Relaxed surfaces of CdGeO3 (R-3)

Miller indices refer to the conventional cell with roughly a = 5.1 Å, c = 14.9 Å. A slab's termination, or an adsorbate's site, needn't be the most stable one. Unless it was free, the lattice is the bulk crystal's, which may come from another functional.

A (01-12) slab (6 Cd, 6 Ge and 18 O atoms), relaxed in r2SCAN+rVV10:
30
Lattice="5.1011 0 0 0 5.7842 0 0 0 24.6224" pbc="T T F"
O 4.668 2.99 7.174
O 3.562 0.4 7.583
Cd 2.761 3.972 7.565
Ge 5.045 1.455 7.992
O 1.058 5.762 8.277
O 1.609 2.327 8.593
Ge 2.575 0.812 9.152
Cd 0.085 4.1 9.345
O 4.161 1.77 9.569
O 3.133 4.843 9.812
O 1.948 0.836 10.938
O 0.947 3.968 11.365
Cd 0.031 1.748 11.503
Ge 2.557 4.917 11.601
O 3.583 3.48 12.237
O 4.069 0.055 12.385
Ge 5.094 4.403 13.022
Cd 2.52 1.787 13.119
O 1.603 5.351 13.257
O 0.603 2.699 13.685
O 4.518 4.476 14.81
O 3.49 1.765 15.054
Cd 2.466 5.219 15.278
Ge 5.077 2.723 15.47
O 0.941 1.208 16.03
O 1.492 3.558 16.345
Ge 2.606 2.08 16.631
O 4.089 3.135 17.04
Cd 4.89 5.348 17.057
O 2.984 0.545 17.448

A (01-12) slab (10 Cd, 10 Ge and 30 O atoms), relaxed in r2SCAN+rVV10 with the first 20 atoms held:
50
Lattice="5.1011 0 0 0 5.7842 0 0 0 32.2267" pbc="T T F"
O 4.071 0.055 12.41
Ge 0 4.379 13.001
Cd 2.551 1.818 13.197
O 1.599 5.338 13.259
O 0.569 2.641 13.63
O 4.532 4.429 14.794
O 3.502 1.732 15.166
Cd 2.551 5.252 15.228
Ge 0 2.691 15.424
O 1.03 1.23 16.014
O 1.52 3.59 16.212
Ge 2.551 2.13 16.803
Cd 0 5.353 16.999
O 4.15 3.088 17.061
O 3.12 0.391 17.432
O 1.981 2.18 18.596
Cd 0 3.002 19.03
O 0.951 5.267 18.968
Ge 2.551 0.441 19.226
O 3.581 4.765 19.817
O 4.669 2.989 7.176
O 3.563 0.399 7.587
Cd 2.764 3.973 7.572
Ge 5.047 1.452 7.993
O 1.06 5.761 8.289
O 1.613 2.326 8.592
Ge 2.578 0.814 9.159
Cd 0.08 4.093 9.34
O 4.166 1.774 9.568
O 3.137 4.849 9.822
O 1.967 0.85 10.949
O 0.946 3.977 11.356
Cd 0.04 1.724 11.494
Ge 2.557 4.931 11.608
O 3.575 3.479 12.232
O 4.077 1.341 19.994
Ge 5.095 5.674 20.618
Cd 2.511 3.097 20.732
O 1.604 0.844 20.87
O 0.584 3.971 21.278
O 4.514 5.756 22.405
O 3.486 3.046 22.658
Cd 2.47 0.727 22.887
Ge 5.073 4.007 23.068
O 0.938 2.495 23.635
O 1.491 4.844 23.938
Ge 2.604 3.369 24.234
O 4.089 4.422 24.64
Cd 4.888 0.848 24.654
O 2.983 1.832 25.05
